Relaxed crystal structures

Sr2ZrSe4 (P63/mmc), relaxed in r2SCAN:
{"group": "P6_3/mmc", "cell": {"a": 4.562, "c": 24.077}, "sites": [["Sr", "4f", "1/3", "2/3", 0.5738], ["Zr", "2c", "1/3", "2/3", 0.25], ["Se", "2a", 0, 0, 0], ["Se", "2b", 0, 0, 0.25], ["Se", "4f", "1/3", "2/3", 0.1424]]}

Sr2ZrSe4 (Pbam), relaxed in r2SCAN:
{"group": "Pbam", "cell": {"a": 7.678, "b": 12.465, "c": 4.185}, "sites": [["Zr", "2a", 0, 0, 0], ["Sr", "4h", 0.0942, 0.3184, 0.5], ["Se", "4h", 0.2248, 0.0498, 0.5], ["Se", "4g", 0.3795, 0.3003, 0]]}

Sr2ZrSe4 (Pbca), relaxed in r2SCAN:
{"group": "Pbca", "cell": {"a": 7.149, "b": 7.579, "c": 15.471}, "sites": [["Zr", "4a", 0, 0, 0], ["Sr", "8c", 0.0026, 0.0827, 0.3538], ["Se", "8c", 0.1943, 0.3011, 0.0331], ["Se", "8c", -0.085, -0.0201, 0.1676]]}

Sr2ZrSe4 (Pnma), relaxed in r2SCAN:
{"group": "Pnma", "cell": {"a": 12.568, "b": 4.09, "c": 15.496}, "sites": [["Sr", "4c", 0.7367, 0.25, 0.6639], ["Zr", "4c", 0.4339, 0.25, 0.1029], ["Sr", "4c", 0.4102, 0.25, 0.6011], ["Se", "4c", 0.2484, 0.25, 0.1795], ["Se", "4c", 0.126, 0.25, 0.4887], ["Se", "4c", 0.4912, 0.25, 0.8028], ["Se", "4c", 0.4136, 0.25, 0.4075]]}

Sr2ZrSe4 (Cm), relaxed in r2SCAN:
{"group": "Cm", "cell": {"a": 6.376, "b": 18.924, "c": 34.983, "beta": 89.04}, "sites": [["Sr", "2a", 0, 0, -0.003], ["Sr", "4b", -0.0001, 0.3338, -0.003], ["Se", "2a", 0.4991, 0, -0.0029], ["Se", "4b", 0.5007, 0.3334, -0.0027], ["Sr", "2a", 0.4912, 0, 0.0855], ["Sr", "4b", 0.4912, 0.3333, 0.0858], ["Se", "2a", -0.0089, 0, 0.0857], ["Se", "4b", -0.0088, 0.3333, 0.0858], ["Sr", "2a", -0.0171, 0, 0.1749], ["Sr", "4b", -0.0171, 0.3332, 0.1752], ["Se", "2a", 0.4829, 0, 0.1749], ["Se", "4b", 0.4829, 0.3333, 0.1755], ["Sr", "2a", 0.4748, 0, 0.2637], ["Sr", "4b", 0.4746, 0.3333, 0.2649], ["Se", "2a", -0.0253, 0, 0.2641], ["Se", "4b", -0.0254, 0.3333, 0.265], ["Sr", "2a", -0.0334, 0, 0.3533], ["Sr", "4b", -0.0336, 0.3324, 0.3545], ["Se", "2a", 0.4667, 0, 0.3523], ["Se", "4b", 0.4663, 0.3327, 0.3548], ["Sr", "2a", 0.4589, 0, 0.4379], ["Sr", "4b", 0.4579, 0.3376, 0.4455], ["Se", "2a", -0.0414, 0, 0.4408], ["Se", "4b", -0.042, 0.3359, 0.4456], ["Sr", "4b", -0.0505, 0.3235, 0.5335], ["Se", "4b", 0.4487, 0.3325, 0.5337], ["Se", "2a", 0.5138, 0, 0.6254], ["Se", "4b", 0.5116, 0.2003, 0.6265], ["Se", "4b", 0.5105, 0.3988, 0.6261], ["Zr", "2a", 0.1699, 0, 0.6706], ["Zr", "4b", 0.1716, 0.1982, 0.6727], ["Zr", "4b", 0.1745, 0.4003, 0.6721], ["Se", "2a", 0.8323, 0, 0.7175], ["Se", "4b", 0.8303, 0.2003, 0.7176], ["Se", "4b", 0.8331, 0.4013, 0.7176], ["Se", "2a", 0.4875, 0, 0.8114], ["Se", "4b", 0.4863, 0.1996, 0.8107], ["Se", "4b", 0.4876, 0.4005, 0.8112], ["Zr", "2a", 0.1487, 0, 0.8571], ["Zr", "4b", 0.1462, 0.2003, 0.8561], ["Zr", "4b", 0.1476, 0.3996, 0.8567], ["Se", "2a", 0.8063, 0, 0.9028], ["Se", "4b", 0.8076, 0.2003, 0.9021], ["Se", "4b", 0.8073, 0.3995, 0.9027]]}

Sr2ZrSe4 (P21/c), relaxed in r2SCAN:
{"group": "P2_1/c", "cell": {"a": 8.499, "b": 14.812, "c": 12.404, "beta": 90.07}, "sites": [["Sr", "4e", 0.1187, 0.6584, 0.7557], ["Sr", "4e", 0.6335, 0.6634, 0.7522], ["Zr", "4e", 0.1361, 0.0984, 0.4223], ["Sr", "4e", 0.628, 0.1116, 0.4283], ["Zr", "4e", 0.1366, 0.6188, 0.4368], ["Sr", "4e", 0.6341, 0.5948, 0.406], ["Se", "4e", 0.0939, 0.1705, 0.2197], ["Se", "4e", 0.6494, 0.1842, 0.2019], ["Se", "4e", 0.1126, 0.4738, 0.1212], ["Se", "4e", 0.6408, 0.4838, 0.1501], ["Se", "4e", 0.0837, 0.7804, 0.5166], ["Se", "4e", 0.6601, 0.7838, 0.5153], ["Se", "4e", 0.1126, 0.4368, 0.4126], ["Se", "4e", 0.6344, 0.3942, 0.422]]}

Sr2ZrSe4 (P-62m), relaxed in r2SCAN:
{"group": "P-62m", "cell": {"a": 12.715, "c": 4.144}, "sites": [["Sr", "1a", 0, 0, 0], ["Sr", "2d", "1/3", "2/3", 0.5], ["Sr", "3g", 0.7029, 0, 0.5], ["Zr", "3f", 0.3352, 0, 0], ["Se", "3g", 0.1783, 0, 0.5], ["Se", "3g", 0.4624, 0, 0.5], ["Se", "6j", 0.4438, 0.2423, 0]]}

Sr2ZrSe4 (Pbcn), relaxed in r2SCAN:
{"group": "Pbcn", "cell": {"a": 14.289, "b": 8.4, "c": 13.253}, "sites": [["Sr", "8d", 0.0704, 0.1259, 0.122], ["Sr", "8d", 0.2446, 0.126, 0.8673], ["Zr", "8d", 0.0697, 0.377, 0.6133], ["Se", "4c", 0, 0.4074, 0.25], ["Se", "4c", 0, 0.8425, 0.25], ["Se", "8d", 0.1095, 0.394, 0.9763], ["Se", "8d", 0.1197, 0.1472, 0.4823], ["Se", "8d", 0.2326, 0.3801, 0.6993]]}

Sr2ZrSe4 (P21/m), relaxed in r2SCAN:
{"group": "P2_1/m", "cell": {"a": 12.769, "b": 4.065, "c": 8.31, "beta": 111.91}, "sites": [["Zr", "2e", 0.6294, 0.25, 0.2064], ["Se", "2e", 0.8398, 0.25, 0.3627], ["Se", "2e", 0.3858, 0.25, 0.0271], ["Se", "2e", 0.5881, 0.75, 0.3941], ["Se", "2e", 0.1325, 0.25, 0.171], ["Sr", "2e", 0.9744, 0.75, 0.2257], ["Sr", "2e", 0.3174, 0.75, 0.2812]]}

Sr2ThSe4 (Pbam), relaxed in r2SCAN:
{"group": "Pbam", "cell": {"a": 7.721, "b": 12.852, "c": 4.435}, "sites": [["Th", "2a", 0, 0, 0], ["Sr", "4h", 0.0872, 0.3157, 0.5], ["Se", "4h", 0.2401, 0.046, 0.5], ["Se", "4g", 0.3668, 0.2912, 0]]}

Sr2ThSe4 (P21/c), relaxed in r2SCAN:
{"group": "P2_1/c", "cell": {"a": 8.746, "b": 15.503, "c": 12.586, "beta": 89.96}, "sites": [["Sr", "4e", 0.1251, 0.6554, 0.7503], ["Sr", "4e", 0.6199, 0.6628, 0.746], ["Th", "4e", 0.1328, 0.1019, 0.4266], ["Sr", "4e", 0.6231, 0.1077, 0.4303], ["Th", "4e", 0.129, 0.6122, 0.4186], ["Sr", "4e", 0.6238, 0.6, 0.4022], ["Se", "4e", 0.1128, 0.188, 0.2221], ["Se", "4e", 0.6407, 0.1925, 0.2152], ["Se", "4e", 0.1162, 0.4795, 0.1396], ["Se", "4e", 0.634, 0.4828, 0.1527], ["Se", "4e", 0.105, 0.7841, 0.5043], ["Se", "4e", 0.6425, 0.7842, 0.501], ["Se", "4e", 0.1173, 0.4217, 0.4208], ["Se", "4e", 0.634, 0.4042, 0.4264]]}

Sr2ZrSe4 (Pbam), relaxed in r2SCAN+rVV10:
{"group": "Pbam", "cell": {"a": 7.646, "b": 12.363, "c": 4.167}, "sites": [["Zr", "2a", 0, 0, 0], ["Sr", "4h", 0.0936, 0.319, 0.5], ["Se", "4h", 0.2253, 0.0509, 0.5], ["Se", "4g", 0.3785, 0.2994, 0]]}

Sr2ZrSe4 (P21/c), relaxed in r2SCAN+rVV10:
{"group": "P2_1/c", "cell": {"a": 8.464, "b": 14.729, "c": 12.313, "beta": 90.1}, "sites": [["Sr", "4e", 0.1186, 0.658, 0.7551], ["Sr", "4e", 0.6338, 0.6633, 0.752], ["Zr", "4e", 0.136, 0.0983, 0.4229], ["Sr", "4e", 0.627, 0.1126, 0.4299], ["Zr", "4e", 0.1366, 0.6185, 0.4355], ["Sr", "4e", 0.6334, 0.5935, 0.4036], ["Se", "4e", 0.094, 0.1712, 0.2199], ["Se", "4e", 0.6488, 0.1851, 0.2032], ["Se", "4e", 0.1136, 0.4748, 0.1226], ["Se", "4e", 0.6394, 0.4842, 0.1516], ["Se", "4e", 0.0836, 0.7806, 0.5158], ["Se", "4e", 0.6611, 0.7828, 0.5139], ["Se", "4e", 0.1131, 0.436, 0.4132], ["Se", "4e", 0.6331, 0.3928, 0.4226]]}

Sr2ZrSe4 (P21/c), relaxed in r2SCAN:
{"group": "P2_1/c", "cell": {"a": 8.448, "b": 14.887, "c": 12.57, "beta": 90.28}, "sites": [["Sr", "4e", 0.1183, 0.6698, 0.7636], ["Sr", "4e", 0.6245, 0.661, 0.7695], ["Zr", "4e", 0.1292, 0.0946, 0.4164], ["Sr", "4e", 0.6232, 0.1006, 0.406], ["Zr", "4e", 0.6233, 0.6138, 0.4485], ["Sr", "4e", 0.1224, 0.6089, 0.436], ["Se", "4e", 0.1551, 0.1604, 0.2089], ["Se", "4e", 0.6032, 0.1841, 0.1848], ["Se", "4e", 0.106, 0.4649, 0.1231], ["Se", "4e", 0.6528, 0.4705, 0.1316], ["Se", "4e", 0.0934, 0.787, 0.5491], ["Se", "4e", 0.6493, 0.7871, 0.5196], ["Se", "4e", 0.6062, 0.4328, 0.4065], ["Se", "4e", 0.1516, 0.4117, 0.4076]]}

Sr2ZrSe4 (P21/c), relaxed in r2SCAN:
{"group": "P2_1/c", "cell": {"a": 8.441, "b": 12.417, "c": 15.485, "beta": 104.72}, "sites": [["Zr", "4e", 0.1788, 0.4205, 0.1004], ["Zr", "4e", 0.0838, 0.5604, 0.3831], ["Sr", "4e", 0.672, 0.4245, 0.0984], ["Sr", "4e", 0.5832, 0.5896, 0.3989], ["Sr", "4e", 0.041, 0.2447, 0.3387], ["Sr", "4e", 0.5444, 0.2485, 0.3356], ["Se", "4e", -0.0058, 0.4817, 0.2183], ["Se", "4e", 0.4482, 0.4835, 0.2102], ["Se", "4e", 0.1224, 0.6205, 0.031], ["Se", "4e", 0.6584, 0.6514, 0.0171], ["Se", "4e", 0.8538, 0.4137, 0.4318], ["Se", "4e", 0.3178, 0.4201, 0.4047], ["Se", "4e", 0.8211, 0.7174, 0.3265], ["Se", "4e", 0.2624, 0.7051, 0.3228]]}

Sr2ZrSe4 (P2/c), relaxed in r2SCAN:
{"group": "P2/c", "cell": {"a": 14.622, "b": 4.203, "c": 15.365, "beta": 121.69}, "sites": [["Sr", "4g", 0.1823, -0.0004, 0.0438], ["Sr", "4g", 0.3176, 0.0003, 0.8614], ["Zr", "2e", 0, 0.548, 0.25], ["Zr", "2f", 0.5, 0.4512, 0.25], ["Se", "4g", 0.0503, 0.0069, 0.1621], ["Se", "4g", 0.1993, 0.4999, 0.4097], ["Se", "4g", 0.3008, 0.4994, 0.2104], ["Se", "4g", 0.4497, 0.0075, 0.6117]]}
